Relaxed point defects in ScTi4N6 (Cmcm)

Each is one defect in a periodic cell, named by the atoms that it adds and removes. Nearby atoms may have rearranged, and its site needn't be the most stable one. Unless it was free, the lattice is the bulk crystal's, which may come from another functional.

Au in place of one Ti atom (AuN60Sc10Ti39), relaxed in r2SCAN:
110
Lattice="-7.3757 -4.93 0 7.3757 -4.93 0 0 0 15.2417" pbc="T T T"
N 0 -9.855 0.024
N -4.426 -4.92 0.013
N -1.475 -4.914 0.015
N 1.475 -4.914 0.015
N 4.426 -4.92 0.013
Ti -1.472 -8.573 0.753
Ti 1.472 -8.573 0.753
Ti -2.951 -3.647 0.769
Ti 0 -3.643 0.781
Ti 2.951 -3.647 0.769
N -2.954 -7.201 1.28
N 0 -7.2 1.281
N 2.954 -7.201 1.28
N -1.476 -2.274 1.262
N 1.476 -2.274 1.262
Ti -4.435 -5.986 2.102
Ti -1.481 -5.993 2.108
Ti 1.481 -5.993 2.108
Ti 4.435 -5.986 2.102
Ti 0 -1.054 2.106
N -2.951 -4.579 2.447
N 0 -4.579 2.448
N 2.951 -4.579 2.447
N -5.898 -4.582 2.45
N 5.898 -4.582 2.45
Sc 0 -8.396 3.813
N -4.433 -6.805 3.795
N -1.474 -6.799 3.804
N 1.474 -6.799 3.804
N 4.433 -6.805 3.795
Sc -4.426 -3.456 3.822
Sc -1.475 -3.457 3.831
Sc 1.475 -3.457 3.831
Sc 4.426 -3.456 3.822
N 0 -1.889 3.784
N -5.895 -4.586 5.132
N 5.895 -4.586 5.132
N -2.953 -4.593 5.156
N 0 -4.589 5.167
N 2.953 -4.593 5.156
Ti -4.434 -5.977 5.516
Ti -1.487 -5.996 5.532
Ti 1.487 -5.996 5.532
Ti 4.434 -5.977 5.516
Ti 0 -1.042 5.523
N -2.96 -7.214 6.291
N 0 -7.208 6.319
N 2.96 -7.214 6.291
N -1.479 -2.304 6.307
N 1.479 -2.304 6.307
Ti -1.46 -8.585 6.876
Ti 1.46 -8.585 6.876
Ti 0 -3.664 6.852
Ti -2.955 -3.628 6.853
Ti 2.955 -3.628 6.853
N 0 -0.067 7.444
N -4.441 -4.943 7.571
N -1.474 -4.94 7.605
N 1.474 -4.94 7.605
N 4.441 -4.943 7.571
Ti -2.971 -6.204 8.347
Ti 2.971 -6.204 8.347
Ti -1.451 -1.253 8.349
Ti 1.451 -1.253 8.349
Ti 0 -6.306 8.385
N -1.552 -7.545 8.733
N 1.552 -7.545 8.733
N -2.966 -2.695 8.824
N 2.966 -2.695 8.824
N 0 -2.658 8.867
Ti -4.5 -3.888 9.704
Ti -1.499 -3.881 9.661
Ti 1.499 -3.881 9.661
Ti 4.5 -3.888 9.704
N -2.934 -5.258 10.036
N 0 -5.284 10.04
N 2.934 -5.258 10.036
N -5.667 -5.454 10.058
N 5.667 -5.454 10.058
Au 0 -9.067 10.202
N -4.474 -3.05 11.427
N -1.493 -3.101 11.431
N 1.493 -3.101 11.431
N 4.474 -3.05 11.427
Sc -4.398 -6.424 11.481
Sc 4.398 -6.424 11.481
Sc -1.476 -6.301 11.454
Sc 1.476 -6.301 11.454
Sc 0 -1.562 11.494
N 0 -7.694 11.705
N -5.889 -5.274 12.81
N -2.955 -5.254 12.815
N 2.955 -5.254 12.815
N 5.889 -5.274 12.81
N 0 -5.218 12.842
Ti -4.436 -3.854 13.142
Ti 4.436 -3.854 13.142
Ti 0 -8.765 13.161
Ti -1.479 -3.842 13.167
Ti 1.479 -3.842 13.167
N 0 -2.616 13.949
N -1.495 -7.57 14.046
N 1.495 -7.57 14.046
N -2.959 -2.63 13.969
N 2.959 -2.63 13.969
Ti -2.946 -6.203 14.505
Ti 0 -6.184 14.514
Ti 2.946 -6.203 14.505
Ti -1.477 -1.252 14.495
Ti 1.477 -1.252 14.495
